Relaxed point defects in Ti2Sn3O10 (Cmm2)

Each is one defect in a periodic cell, named by the atoms that it adds and removes. Nearby atoms may have rearranged, and its site needn't be the most stable one. Unless it was free, the lattice is the bulk crystal's, which may come from another functional.

Ti in place of one O atom (O79Sn24Ti17, charge +6), loosely relaxed in r2SCAN:
120
Lattice="6.6335 -6.6432 0 -6.6335 -6.6432 0 0 0 -15.5515" pbc="T T T"
O 1.975 -6.661 -15.545
O -4.661 -6.873 -15.341
O 1.283 -3.09 -15.329
O -0.015 -11.95 -14.122
Sn -0.001 -9.881 -14.032
O -3.164 -8.669 -13.975
O 3.322 -8.711 -14
O -0.042 -7.883 -14.022
Sn 3.297 -6.661 -14.007
Sn -2.994 -6.431 -14.008
O -0.07 -5.46 -13.99
O 3.299 -4.56 -14.006
O -3.192 -4.477 -13.996
Sn -0.422 -3.529 -13.979
Ti 1.64 -1.707 -14.011
O -0.187 -1.204 -14.003
Ti -0.119 -12.98 -12.67
O -4.736 -6.866 -12.631
O 1.259 -3.065 -12.596
O 1.304 -10.015 -12.479
Ti 0.062 -6.776 -12.464
O 1.984 -6.686 -12.468
Ti -3.165 -10.102 -12.401
O -1.295 -10.125 -12.446
Ti 3.212 -9.892 -12.433
O -1.94 -6.644 -12.368
O 4.669 -6.623 -12.441
O -1.373 -3.184 -12.29
O 0.06 -12.17 -10.993
O -3.287 -8.735 -11.031
O 3.234 -8.712 -10.953
O 0.001 -7.962 -10.972
O 0.081 -5.461 -10.994
O -3.396 -4.628 -11.026
O 3.221 -4.614 -10.976
Sn 0.035 -9.999 -10.85
Sn -3.358 -6.68 -10.892
Sn 3.279 -6.675 -10.855
Sn 0.029 -3.505 -10.872
O 1.269 -3.17 -9.365
O -1.282 -10.053 -9.32
O 1.267 -10.044 -9.274
Sn -3.32 -9.928 -9.308
O -4.656 -6.732 -9.344
Sn -0.023 -6.672 -9.308
O 2.029 -6.663 -9.274
O 4.63 -6.676 -9.345
O -2.073 -6.647 -9.307
Sn -3.32 -3.377 -9.322
O -1.27 -3.265 -9.35
Sn -0.009 -13.128 -9.174
O 3.311 -8.655 -7.761
O -0.009 -5.291 -7.772
O 3.286 -4.647 -7.763
Ti -0.028 -9.904 -7.717
O -3.31 -8.634 -7.734
O -0.03 -7.965 -7.738
Ti 3.294 -6.658 -7.733
Ti -3.3 -6.644 -7.73
O -3.328 -4.669 -7.738
Ti -0.042 -3.286 -7.723
O -0.029 -1.291 -7.732
O -0.007 -11.898 -7.624
O -4.659 -6.662 -6.352
O 1.978 -6.651 -6.363
O -1.999 -6.635 -6.362
O 4.625 -6.645 -6.358
O -1.337 -3.303 -6.366
O 1.298 -3.299 -6.363
O -1.351 -9.947 -6.348
O 1.31 -9.917 -6.347
Ti 3.273 -9.931 -6.312
Ti -0.01 -6.606 -6.305
Ti 3.294 -3.337 -6.32
Ti 0.004 -0.01 -6.262
O -0.01 -11.986 -4.786
Sn -0.027 -9.935 -4.771
O -3.327 -8.681 -4.801
O 3.327 -8.7 -4.784
O -0.033 -7.889 -4.795
Sn -3.332 -6.646 -4.767
Sn 3.314 -6.646 -4.775
O -0.014 -5.345 -4.802
O -3.329 -4.61 -4.804
O 3.29 -4.592 -4.791
Sn -0.023 -3.309 -4.762
O -0.032 -1.27 -4.773
Sn -0.018 -13.255 -3.201
Sn -3.332 -9.936 -3.197
O 1.291 -9.948 -3.179
Sn -0.028 -6.606 -3.185
O 1.994 -6.638 -3.182
Sn -3.319 -3.375 -3.182
O -1.31 -9.967 -3.137
O -4.634 -6.671 -3.135
O -2.047 -6.623 -3.134
O 4.595 -6.613 -3.136
O -1.299 -3.343 -3.133
O 1.283 -3.285 -3.143
Sn 0.027 -9.912 -1.613
Sn -3.352 -6.686 -1.565
Sn 3.254 -6.673 -1.61
Sn 0.013 -3.281 -1.575
O 0.045 -11.981 -1.51
O -3.354 -8.738 -1.461
O 3.291 -8.71 -1.529
O 0.008 -7.877 -1.517
O 0.085 -5.325 -1.469
O -3.424 -4.626 -1.453
O 3.242 -4.605 -1.503
O -0.006 -1.229 -1.499
Ti 6.483 -6.572 -0.155
Ti 3.232 -9.91 -0.061
O -1.932 -6.63 -0.097
Ti 0.058 -6.632 -0.069
Ti 3.451 -3.46 -0.078
O -1.401 -3.285 -0.103
O -1.329 -9.994 -0.033
O 1.321 -9.918 -0.005
O 4.62 -6.587 -0.034

Ti in place of one O atom (O79Sn24Ti17, charge +3, atomic moments summing to 0.9 μB), loosely relaxed in r2SCAN:
120
Lattice="6.6335 -6.6432 0 -6.6335 -6.6432 0 0 0 -15.5515" pbc="T T T"
Ti 0.008 -13.267 -15.545
Ti 3.311 -9.965 -15.528
Ti -0.001 -6.647 -15.543
Ti 3.311 -3.32 -15.544
O 0.001 -12.038 -14.03
Sn 0.015 -9.958 -14.031
O -3.327 -8.719 -14.036
O 3.297 -8.716 -14.023
O 0.016 -7.883 -14.039
Sn -3.307 -6.64 -14.044
Sn 3.3 -6.643 -14.034
O -0.011 -5.395 -14.033
O -3.308 -4.561 -14.02
O 3.315 -4.563 -14.033
Sn -0.009 -3.315 -14.024
O 0.012 -1.24 -14.034
Ti -6.625 -6.646 -12.562
Ti 0.009 -6.626 -12.559
Ti 3.316 -3.325 -12.556
O -1.356 -9.962 -12.507
O 1.351 -9.98 -12.48
Ti 3.313 -9.958 -12.54
O -4.67 -6.634 -12.512
O -1.965 -6.649 -12.492
O 1.981 -6.623 -12.475
O 4.685 -6.648 -12.515
O -1.344 -3.302 -12.475
O 1.357 -3.326 -12.495
O -0.007 -12.013 -10.97
Sn -0.036 -9.98 -10.951
O -3.332 -8.687 -10.978
O 3.322 -8.679 -10.976
O 0.028 -7.943 -11.015
Sn -3.345 -6.644 -10.963
Sn 3.392 -6.632 -10.954
O 0.012 -5.361 -10.986
O -3.298 -4.597 -10.978
O 3.348 -4.588 -10.965
O 0.035 -1.265 -10.962
Sn 0.024 -3.308 -10.943
Sn 3.304 -9.967 -9.392
Sn -3.336 -9.934 -9.37
O -1.973 -6.686 -9.376
Sn 0.068 -6.686 -9.438
Sn -6.544 -6.634 -9.364
O 1.266 -9.983 -9.312
O -1.279 -9.906 -9.265
O 4.649 -6.694 -9.256
O -4.509 -6.605 -9.265
O 2.089 -6.643 -9.334
O -1.28 -3.294 -9.295
O 1.252 -3.308 -9.265
Ti 0.064 -9.88 -7.853
Ti 3.278 -6.72 -7.879
Ti -3.017 -6.529 -7.866
Ti -0.097 -3.548 -7.854
O 0.016 -11.939 -7.759
O 3.283 -8.642 -7.777
O 0.066 -7.97 -7.783
O -0.003 -5.367 -7.826
O 3.346 -4.658 -7.81
O -3.431 -8.588 -7.658
O -3.287 -4.648 -7.736
O 0.263 -1.227 -7.617
O 1.334 -9.984 -6.352
Ti -4.93 -8.217 -6.4
O -1.87 -6.637 -6.421
O 1.997 -6.602 -6.389
O -1.327 -3.285 -6.395
O -1.278 -10.003 -6.338
Ti 3.291 -9.916 -6.286
Ti 0.059 -6.7 -6.26
O 4.56 -6.663 -6.332
Ti 6.348 -6.389 -6.299
Ti 3.514 -3.598 -6.292
O 1.294 -3.454 -6.336
O -3.513 -8.765 -4.942
Sn -3.428 -6.497 -4.863
O 0.195 -1.303 -4.925
O -0.015 -12.007 -4.763
O 3.269 -8.686 -4.797
O 0.071 -7.917 -4.805
O -0.018 -5.411 -4.798
O 3.381 -4.648 -4.754
O -3.235 -4.483 -4.784
Sn 0.041 -9.946 -4.746
Sn 3.22 -6.679 -4.733
Sn -0.107 -3.397 -4.747
O -2.088 -6.692 -3.281
Sn -3.355 -9.922 -3.158
O -1.32 -9.89 -3.217
O 4.609 -6.728 -3.212
O -4.631 -6.591 -3.155
O 1.253 -3.351 -3.195
O 1.28 -9.983 -3.15
Sn 3.298 -9.922 -3.099
Sn -0.06 -6.654 -3.128
O 1.985 -6.632 -3.139
O -1.314 -3.232 -3.15
Sn 0.002 -0.049 -3.134
Sn -0.046 -9.972 -1.568
Sn -3.313 -6.63 -1.597
Sn 3.332 -6.619 -1.566
O 3.336 -4.575 -1.553
O -0.059 -12.021 -1.539
O -3.344 -8.68 -1.534
O 3.295 -8.667 -1.491
O -0.029 -7.92 -1.522
O -0.061 -5.37 -1.536
O -3.286 -4.582 -1.519
Sn -0.002 -3.329 -1.549
O 0.014 -1.284 -1.511
O -1.361 -9.958 -0.003
O 1.339 -9.982 -0.033
O -1.971 -6.652 -0.032
O -4.666 -6.615 -0.028
O 1.957 -6.613 -0.029
O 4.663 -6.636 -0.007
O -1.355 -3.308 -0.005
O 1.348 -3.344 -0.01

Ti in place of one O atom (O79Sn24Ti17, charge +5, atomic moments summing to 0.7 μB), loosely relaxed in r2SCAN:
120
Lattice="6.6335 -6.6432 0 -6.6335 -6.6432 0 0 0 -15.5515" pbc="T T T"
Ti 0.011 -13.267 -15.541
Ti 3.309 -9.961 -15.535
Ti 0.016 -6.645 -15.537
Ti 3.31 -3.328 -15.536
O 0.001 -12.037 -14.034
Sn 0.018 -9.954 -14.036
O -3.325 -8.72 -14.036
O 3.297 -8.718 -14.031
O 0.027 -7.878 -14.033
Sn -3.294 -6.639 -14.046
Sn 3.301 -6.645 -14.037
O -0.004 -5.393 -14.03
O -3.301 -4.56 -14.024
O 3.315 -4.564 -14.031
Sn -0.013 -3.315 -14.029
O 0.013 -1.237 -14.038
Ti 3.311 -9.962 -12.562
Ti -6.628 -6.644 -12.581
Ti 0.017 -6.62 -12.569
Ti 3.314 -3.321 -12.573
O -1.363 -9.955 -12.514
O 1.35 -9.98 -12.48
O -1.962 -6.651 -12.488
O -4.674 -6.633 -12.523
O 1.982 -6.618 -12.473
O 4.688 -6.647 -12.518
O -1.345 -3.295 -12.474
O 1.358 -3.317 -12.497
O -0.013 -12.001 -10.967
Sn -0.05 -9.973 -10.966
O -3.348 -8.679 -10.959
O 3.316 -8.665 -10.98
O 0.024 -7.942 -11.006
Sn -3.356 -6.641 -10.987
Sn 3.395 -6.628 -10.963
O 0.01 -5.35 -10.976
O -3.305 -4.6 -10.974
O 3.344 -4.592 -10.962
Sn 0.028 -3.299 -10.952
O 0.042 -1.26 -10.945
Sn 3.287 -9.947 -9.419
O -1.977 -6.683 -9.378
Sn 0.068 -6.682 -9.449
Sn -6.556 -6.613 -9.379
Sn 3.274 -3.308 -9.386
O 1.255 -9.974 -9.314
O -1.299 -9.893 -9.251
O 2.082 -6.625 -9.327
O -1.298 -3.283 -9.304
O 4.64 -6.696 -9.233
O -4.509 -6.597 -9.248
O 1.229 -3.317 -9.23
Ti 0.062 -9.867 -7.885
Ti 3.253 -6.737 -7.897
Ti -3.046 -6.481 -7.946
Ti -0.16 -3.58 -7.885
O 0.009 -11.929 -7.759
O 3.278 -8.648 -7.771
O 0.037 -7.958 -7.778
O -0.072 -5.389 -7.808
O -3.276 -4.639 -7.758
O 3.353 -4.642 -7.798
O -3.522 -8.574 -7.61
O 0.298 -1.169 -7.574
O 1.33 -9.969 -6.359
O -1.985 -6.673 -6.384
O 1.979 -6.612 -6.373
O -1.308 -3.263 -6.379
Ti 1.665 -1.688 -6.413
O -1.26 -9.996 -6.329
Ti 3.256 -9.918 -6.279
Ti 0.054 -6.716 -6.256
O 4.527 -6.618 -6.325
Ti 6.283 -6.346 -6.305
Ti 3.586 -3.64 -6.286
O 1.317 -3.471 -6.337
O -3.528 -8.709 -4.959
O 0.277 -1.24 -4.999
O 0.008 -12.001 -4.785
O 3.274 -8.717 -4.801
O 0.049 -7.908 -4.799
Sn -3.235 -6.581 -4.757
O -0.059 -5.424 -4.8
O -3.28 -4.56 -4.815
O 3.371 -4.634 -4.756
Sn 0.056 -9.937 -4.736
Sn 3.219 -6.696 -4.723
Sn -0.127 -3.415 -4.731
O -1.322 -9.889 -3.226
O -2.018 -6.723 -3.182
O 4.637 -6.729 -3.24
O -4.579 -6.618 -3.202
O 1.248 -3.338 -3.223
O -1.326 -3.229 -3.155
O 1.28 -9.984 -3.15
Sn 3.288 -9.96 -3.097
Sn -6.598 -6.664 -3.137
Sn -0.003 -6.651 -3.093
O 2.012 -6.628 -3.137
Sn 3.278 -3.296 -3.134
O -0.034 -12.015 -1.553
Sn -0.048 -9.968 -1.56
Sn -3.317 -6.644 -1.554
Sn 3.367 -6.637 -1.564
O 3.341 -4.59 -1.552
O -3.355 -8.686 -1.537
O 3.301 -8.68 -1.509
O 0.004 -7.924 -1.508
O -0.034 -5.353 -1.529
O -3.286 -4.604 -1.526
Sn 0.003 -3.313 -1.545
O 0.037 -1.273 -1.539
O -1.362 -9.96 -0.004
O 1.344 -9.987 -0.034
O -1.956 -6.658 -0.024
O -4.667 -6.619 -0.016
O 1.974 -6.615 -0.036
O 4.678 -6.642 -0.005
O -1.355 -3.298 -0.012
O 1.352 -3.336 -0.009

Sn in place of one O atom (O79Sn25Ti16, charge +2), loosely relaxed in r2SCAN:
120
Lattice="6.6335 -6.6432 0 -6.6335 -6.6432 0 0 0 -15.5515" pbc="T T T"
O -1.355 -9.855 -15.55
O 1.371 -9.882 -15.502
Ti -6.618 -6.656 -15.527
O 1.971 -6.669 -15.534
O -1.924 -6.65 -15.489
Ti 0.04 -6.618 -15.454
Ti -3.318 -3.325 -15.489
O -1.36 -3.329 -15.532
Ti 3.32 -3.341 -15.493
O 3.36 -4.583 -14.059
O 0.009 -12.049 -13.989
Sn -0.016 -9.987 -14.001
O -3.344 -8.736 -14.023
O 3.345 -8.732 -14.022
O 0.017 -7.885 -14.021
Sn -3.336 -6.656 -13.999
Sn 3.362 -6.656 -14.019
O 0.024 -5.387 -14.029
O -3.332 -4.58 -14.039
Sn 0.026 -3.308 -14.012
O 0.024 -1.255 -13.992
Ti -3.314 -9.963 -12.49
O -1.351 -9.961 -12.474
O 1.36 -9.966 -12.492
O -4.654 -6.656 -12.463
O -1.954 -6.658 -12.496
Ti 0.015 -6.664 -12.493
O 4.675 -6.657 -12.476
O 1.981 -6.649 -12.506
O 1.366 -3.351 -12.481
Ti -3.31 -3.331 -12.501
O -1.342 -3.346 -12.496
Ti 0.008 -0.01 -12.514
O 0.007 -12.022 -10.992
O -3.31 -8.712 -10.993
O 3.325 -8.71 -10.996
O 0.019 -7.925 -11.004
O 0.011 -5.384 -10.996
O -3.303 -4.609 -10.999
O 3.326 -4.614 -10.996
O 0.009 -1.296 -10.993
Sn 0.024 -9.979 -10.934
Sn -3.281 -6.657 -10.929
Sn 3.311 -6.661 -10.933
Sn -0.003 -3.339 -10.934
Sn 0.018 -6.654 -9.377
Sn 3.324 -3.357 -9.372
Sn -3.309 -3.348 -9.375
Sn 0.013 -0.018 -9.394
O -1.269 -9.963 -9.333
O 1.283 -9.967 -9.322
O -4.568 -6.66 -9.326
O -2.025 -6.664 -9.315
O 2.06 -6.655 -9.309
O 4.595 -6.662 -9.322
O -1.264 -3.345 -9.314
O 1.285 -3.349 -9.324
O 0.008 -11.975 -7.82
Ti -0.025 -10.024 -7.847
O -3.336 -8.666 -7.774
O 3.347 -8.66 -7.782
O 0.017 -7.97 -7.779
Ti -3.346 -6.669 -7.835
Ti 3.375 -6.697 -7.825
O 0.025 -5.314 -7.778
O -3.328 -4.67 -7.768
O 3.358 -4.674 -7.752
Ti 0.03 -3.286 -7.837
O 0.022 -1.339 -7.81
O 1.361 -9.921 -6.452
O -1.322 -9.907 -6.412
O -4.602 -6.676 -6.368
O -1.941 -6.654 -6.447
O 1.988 -6.678 -6.415
Ti 0.037 -6.635 -6.434
Ti -3.32 -3.347 -6.374
O -1.345 -3.327 -6.42
O 1.337 -3.343 -6.38
Ti 3.316 -3.346 -6.375
O 4.645 -6.716 -6.348
Ti 0.005 -0.016 -6.345
O -0.034 -11.867 -5.109
Sn 0.076 -9.829 -4.899
Sn -3.151 -6.668 -4.871
Sn -0.068 -3.369 -4.859
O 0.121 -1.325 -4.89
O -3.232 -8.75 -4.761
O 3.271 -8.748 -4.8
O -0.043 -7.862 -4.784
Sn 3.229 -6.707 -4.823
O 0.025 -5.365 -4.818
O -3.34 -4.634 -4.798
O 3.307 -4.646 -4.807
Sn -0.498 -12.321 -3.157
O -1.207 -10.288 -3.179
O 1.256 -10.032 -3.184
Sn -5.349 -7.599 -3.178
O 1.993 -6.655 -3.177
O 4.466 -6.704 -3.19
O -2.013 -6.59 -3.182
Sn 0.007 -6.581 -3.172
Sn -3.316 -3.357 -3.167
Sn 3.366 -3.442 -3.167
O -1.273 -3.336 -3.185
O 1.293 -3.106 -3.186
O -3.272 -8.724 -1.603
O -0.043 -7.848 -1.557
Sn 3.247 -6.709 -1.553
Sn 0.07 -9.817 -1.488
O 3.278 -8.747 -1.539
Sn -3.147 -6.654 -1.501
O 0.014 -5.361 -1.519
O -3.345 -4.632 -1.545
O 3.324 -4.642 -1.525
Sn -0.063 -3.36 -1.525
O 0.122 -1.321 -1.452
O -0.045 -11.85 -1.204
O -4.62 -6.672 -0.038
O 4.667 -6.726 -0.047
O 1.36 -3.355 -0.022

Sn in place of one O atom (O79Sn25Ti16, charge +4), loosely relaxed in r2SCAN:
120
Lattice="6.6335 -6.6432 0 -6.6335 -6.6432 0 0 0 -15.5515" pbc="T T T"
Ti 3.31 -9.964 -15.549
Ti 0.012 -6.646 -15.543
Ti 3.313 -3.338 -15.543
Ti 0.008 -0.022 -15.546
O -0.003 -12.051 -14.041
Sn -0.011 -9.971 -14.036
O -3.307 -8.73 -14.032
O 3.309 -8.728 -14.042
O 0.004 -7.895 -14.031
Sn -3.288 -6.651 -14.036
Sn 3.304 -6.65 -14.042
O 0.01 -5.409 -14.036
O -3.305 -4.573 -14.04
O 3.312 -4.574 -14.035
Sn 0.011 -3.335 -14.039
O 0.009 -1.253 -14.042
Ti 0.008 -6.661 -12.564
Ti -3.317 -3.329 -12.574
Ti 3.315 -3.323 -12.566
Ti 0.003 -0.004 -12.578
O -1.347 -9.976 -12.481
O 1.36 -9.982 -12.51
O -4.676 -6.65 -12.528
O -1.963 -6.656 -12.483
O 1.978 -6.658 -12.489
O 4.686 -6.662 -12.522
O -1.357 -3.315 -12.51
O 1.35 -3.319 -12.491
O 0.025 -12.025 -10.976
Sn 0.033 -9.985 -10.959
O -3.338 -8.692 -10.978
O 3.322 -8.701 -10.971
O 0.035 -7.94 -10.992
Sn 3.375 -6.665 -10.978
Sn -3.369 -6.646 -10.984
O 0.013 -5.354 -11.003
O -3.326 -4.61 -10.985
O 3.325 -4.625 -10.996
Sn -0.032 -3.312 -10.963
O 0.02 -1.275 -10.965
Sn 3.286 -9.992 -9.389
O -1.974 -6.673 -9.411
Sn -6.575 -6.64 -9.379
Sn 0.06 -6.632 -9.441
Sn 3.294 -3.355 -9.422
O -1.294 -9.984 -9.319
O 1.238 -10.008 -9.256
O 2.067 -6.635 -9.34
O 4.61 -6.621 -9.269
O -1.281 -3.351 -9.278
O 1.261 -3.35 -9.307
O -4.512 -6.62 -9.227
Ti -0.143 -9.813 -7.866
Ti -3.008 -6.836 -7.943
Ti 3.256 -6.562 -7.918
Ti 0.038 -3.438 -7.881
O -3.308 -8.66 -7.777
O 3.31 -8.612 -7.809
O -0.03 -7.946 -7.799
O -0.02 -5.347 -7.776
O 3.304 -4.651 -7.772
O 0.029 -1.35 -7.78
O 0.023 -12.037 -7.669
O -3.307 -4.629 -7.692
Sn -4.889 -5.326 -6.474
O -1.344 -9.961 -6.379
O 1.322 -9.999 -6.353
O -1.985 -6.694 -6.374
O 1.962 -6.647 -6.372
O 1.326 -3.359 -6.368
Ti 3.529 -9.674 -6.329
Ti 6.229 -6.984 -6.32
O 4.481 -6.724 -6.334
Ti 0.075 -6.636 -6.272
Ti 3.263 -3.376 -6.282
O -1.268 -3.202 -6.343
O 0.071 -12.054 -4.934
O -3.352 -4.608 -4.893
Sn -0.077 -9.939 -4.766
O -3.333 -8.724 -4.816
O 3.303 -8.673 -4.775
O -0.013 -7.904 -4.8
O -0.011 -5.408 -4.801
O 3.297 -4.588 -4.807
Sn 0.041 -3.377 -4.75
O 0.021 -1.303 -4.793
Sn -3.156 -6.721 -4.712
Sn 3.217 -6.614 -4.725
O -1.313 -10.002 -3.176
O 1.266 -10.002 -3.22
Sn -6.607 -6.62 -3.155
O -4.572 -6.641 -3.221
O 4.619 -6.612 -3.227
O -1.304 -3.364 -3.212
O 1.288 -3.351 -3.166
O -1.986 -6.652 -3.118
Sn 0.021 -6.66 -3.096
O 2.02 -6.637 -3.133
Sn -3.338 -3.369 -3.15
Sn 3.302 -3.338 -3.111
Sn 0.008 -9.983 -1.566
O 3.323 -8.71 -1.557
Sn 3.367 -6.662 -1.56
Sn -0.032 -3.32 -1.568
O 0.002 -1.27 -1.56
O 0.016 -12.022 -1.541
O -3.323 -8.696 -1.528
O 0.011 -7.943 -1.516
Sn -3.34 -6.655 -1.544
O -0.001 -5.371 -1.51
O -3.329 -4.614 -1.532
O 3.326 -4.614 -1.514
O -1.352 -9.978 -0.024
O 1.353 -9.977 -0.017
O -4.669 -6.657 -0.001
O -1.96 -6.654 -0.025
O 1.976 -6.659 -0.036
O 4.681 -6.664 -0.008
O -1.356 -3.317 -0.015
O 1.348 -3.321 -0.032

Sn in place of one O atom (O79Sn25Ti16, charge +6), loosely relaxed in r2SCAN:
120
Lattice="6.6335 -6.6432 0 -6.6335 -6.6432 0 0 0 -15.5515" pbc="T T T"
Ti 3.304 -9.968 -15.53
O -4.672 -6.675 -15.537
Ti 0.031 -6.665 -15.538
Ti 3.308 -3.332 -15.54
Ti 0.009 -0.031 -15.534
O 0.005 -12.061 -14.045
Sn -0.018 -9.982 -14.033
O -3.292 -8.735 -14.036
O 3.313 -8.729 -14.036
O 0.006 -7.909 -14.034
Sn -3.275 -6.656 -14.039
Sn 3.309 -6.649 -14.044
O 0.031 -5.424 -14.036
O -3.315 -4.576 -14.039
O 3.306 -4.578 -14.038
Sn 0.014 -3.352 -14.045
O 0.001 -1.263 -14.039
Ti 0.025 -6.676 -12.582
Ti -3.323 -3.329 -12.587
Ti 3.31 -3.333 -12.581
Ti 0.005 -0.01 -12.594
O -1.349 -9.997 -12.477
O 1.36 -9.987 -12.505
O -4.678 -6.661 -12.539
O -1.951 -6.652 -12.491
O 1.985 -6.674 -12.488
O 4.694 -6.656 -12.523
O -1.365 -3.334 -12.52
O 1.352 -3.317 -12.495
O 0.05 -12.034 -10.953
Sn 0.028 -9.996 -10.963
O -3.334 -8.69 -10.981
O 3.333 -8.697 -10.969
O 0.038 -7.952 -10.985
Sn -3.362 -6.654 -11.019
Sn 3.385 -6.667 -10.988
O 0.032 -5.351 -11.021
O -3.358 -4.623 -10.971
O 3.317 -4.638 -10.994
Sn -0.047 -3.325 -10.985
O 0.006 -1.296 -10.968
O -1.952 -6.636 -9.451
Sn 0.079 -6.613 -9.475
Sn 3.259 -9.988 -9.413
Sn -6.56 -6.676 -9.401
Sn 3.283 -3.359 -9.444
O -1.308 -10.01 -9.32
O 2.078 -6.66 -9.332
O -1.306 -3.395 -9.263
O 1.251 -3.358 -9.319
O 1.213 -9.984 -9.208
O -4.503 -6.665 -9.219
O 4.633 -6.599 -9.242
Ti -3.004 -6.846 -8.039
Ti -0.198 -9.694 -7.887
Ti 3.27 -6.544 -7.936
Ti 0.043 -3.425 -7.913
O -3.295 -8.672 -7.792
O 3.341 -8.625 -7.833
O -0.143 -7.877 -7.809
O -0.023 -5.347 -7.773
O 3.284 -4.658 -7.772
O 0.034 -1.384 -7.789
O -3.422 -4.694 -7.659
O 0.17 -12.152 -7.596
O -1.336 -10.017 -6.383
O -2.149 -6.65 -6.386
Sn -4.951 -5.019 -6.389
O 1.324 -3.354 -6.368
O 1.272 -9.755 -6.33
Ti 3.585 -9.605 -6.336
Ti 6.22 -7.014 -6.334
O 4.476 -6.756 -6.337
O 1.947 -6.68 -6.346
Ti 0.095 -6.56 -6.282
Ti 3.238 -3.381 -6.292
O -1.26 -3.228 -6.338
O 0.215 -12.094 -5.012
O -3.482 -4.706 -4.973
O -3.31 -8.737 -4.811
O 3.35 -8.694 -4.759
O -0.185 -7.822 -4.781
O -0.022 -5.393 -4.802
O 3.28 -4.59 -4.815
O 0.05 -1.302 -4.807
Sn -0.149 -9.823 -4.743
Sn 3.24 -6.61 -4.717
Sn 0.048 -3.369 -4.739
Sn -3.012 -6.775 -4.613
O 1.248 -9.971 -3.256
O -1.328 -10.06 -3.164
O -4.526 -6.677 -3.245
O 4.66 -6.591 -3.248
O -1.33 -3.406 -3.229
O 1.276 -3.346 -3.16
Sn 3.274 -9.985 -3.114
Sn -6.565 -6.655 -3.141
O 2.045 -6.678 -3.143
Sn 0.058 -6.635 -3.059
Sn 3.285 -3.361 -3.094
O -1.941 -6.543 -3.016
O 0.065 -12.037 -1.56
Sn 0.01 -10 -1.554
Sn 3.389 -6.661 -1.555
Sn -0.043 -3.33 -1.557
O 0 -1.288 -1.563
O -3.304 -8.695 -1.539
O 3.339 -8.7 -1.548
O 0.015 -7.958 -1.521
Sn -3.349 -6.652 -1.505
O 0.049 -5.365 -1.487
O -3.378 -4.608 -1.535
O 3.312 -4.628 -1.514
O -1.351 -10.003 -0.027
O 1.354 -9.977 -0.01
O 1.989 -6.682 -0.038
O 4.695 -6.659 -0.007
O -1.948 -6.644 -0.02
O -1.363 -3.336 -0.013
O 1.352 -3.307 -0.034

Sn in place of one O atom (O79Sn25Ti16, charge +3, atomic moments summing to 0.8 μB), loosely relaxed in r2SCAN:
120
Lattice="6.6335 -6.6432 0 -6.6335 -6.6432 0 0 0 -15.5515" pbc="T T T"
Ti 3.31 -9.962 -15.482
O 1.365 -9.886 -15.505
O -1.922 -6.659 -15.483
O 1.978 -6.668 -15.54
O -1.364 -3.318 -15.528
Ti 3.309 -3.343 -15.487
Ti 0.029 -0.035 -15.513
Ti 0.048 -6.623 -15.448
O 3.351 -4.58 -14.066
O 0.008 -12.054 -14.021
Sn -0.025 -9.985 -14.008
O -3.342 -8.736 -14.031
O 3.342 -8.727 -14.024
O 0.017 -7.887 -14.024
Sn -3.336 -6.657 -13.993
Sn 3.366 -6.655 -14.024
O 0.028 -5.388 -14.032
O -3.334 -4.581 -14.043
Sn 0.025 -3.313 -14.011
O 0.029 -1.253 -14.008
Ti -3.317 -9.961 -12.489
O -1.354 -9.966 -12.478
O 1.355 -9.972 -12.497
O -4.66 -6.652 -12.464
O -1.952 -6.656 -12.496
Ti 0.019 -6.661 -12.492
Ti -6.626 -6.646 -12.504
O 1.983 -6.645 -12.509
O 4.679 -6.648 -12.481
Ti -3.315 -3.331 -12.501
O -1.345 -3.34 -12.498
O 1.364 -3.342 -12.482
O 0.007 -12.018 -10.993
O -3.308 -8.708 -10.996
O 3.32 -8.707 -10.995
O 0.021 -7.923 -11.002
O 0.012 -5.381 -10.995
O -3.305 -4.605 -10.998
O 3.322 -4.609 -10.997
O 0.003 -1.287 -10.992
Sn 0.022 -9.974 -10.936
Sn -3.279 -6.652 -10.934
Sn 3.31 -6.658 -10.937
Sn -0.009 -3.333 -10.936
Sn -6.622 -6.651 -9.387
Sn 0.018 -6.653 -9.377
Sn -3.315 -3.345 -9.375
Sn 3.32 -3.349 -9.374
O -1.272 -9.972 -9.328
O 1.275 -9.976 -9.315
O -4.571 -6.658 -9.33
O -2.027 -6.662 -9.312
O 4.597 -6.651 -9.32
O 2.064 -6.649 -9.303
O -1.267 -3.339 -9.309
O 1.28 -3.339 -9.322
O 0.01 -11.981 -7.786
Ti -0.032 -10.017 -7.839
O -3.341 -8.666 -7.77
O 3.343 -8.654 -7.78
O 0.022 -7.974 -7.778
Ti -3.35 -6.666 -7.846
Ti 3.375 -6.693 -7.826
O 0.034 -5.313 -7.774
O -3.335 -4.67 -7.763
Ti 0.027 -3.306 -7.837
O 0.031 -1.334 -7.795
O 3.348 -4.664 -7.742
O -1.929 -6.66 -6.469
O -1.331 -9.908 -6.384
O 1.353 -9.921 -6.449
O -4.596 -6.685 -6.353
O 1.998 -6.673 -6.408
Ti 0.053 -6.641 -6.43
Ti -3.325 -3.337 -6.376
O -1.351 -3.32 -6.424
O 1.325 -3.337 -6.365
Ti 3.302 -3.349 -6.378
Ti 0.02 -0.044 -6.352
O 4.663 -6.71 -6.342
O 0.026 -11.887 -5.039
Sn 0.08 -9.832 -4.89
Sn -3.126 -6.635 -4.895
Sn -0.094 -3.375 -4.856
O 3.267 -8.744 -4.798
O -0.049 -7.862 -4.776
Sn 3.248 -6.707 -4.824
O 0.004 -5.372 -4.82
O -3.339 -4.625 -4.798
O 3.327 -4.642 -4.812
O 0.099 -1.317 -4.82
O -3.329 -8.703 -4.709
Sn -0.471 -12.336 -3.158
O -1.204 -10.296 -3.18
O 1.257 -10.04 -3.184
Sn -5.27 -7.695 -3.175
O 4.505 -6.718 -3.189
O -2.031 -6.59 -3.186
Sn 0.011 -6.576 -3.171
O 2.01 -6.635 -3.181
Sn 3.379 -3.465 -3.167
Sn -3.322 -3.354 -3.166
O -1.286 -3.353 -3.184
O 1.287 -3.161 -3.184
O -3.346 -8.693 -1.65
O -0.046 -7.847 -1.566
Sn 3.259 -6.71 -1.554
Sn 0.075 -9.816 -1.496
O 3.273 -8.742 -1.541
Sn -3.138 -6.628 -1.493
O -0.001 -5.366 -1.518
O -3.343 -4.623 -1.541
O 3.338 -4.643 -1.523
Sn -0.086 -3.366 -1.526
O 0.096 -1.307 -1.527
O 0.017 -11.87 -1.279
O 4.685 -6.717 -0.054
O -1.36 -9.867 -0.022
O -4.618 -6.685 -0.042
O 1.351 -3.342 -0.035
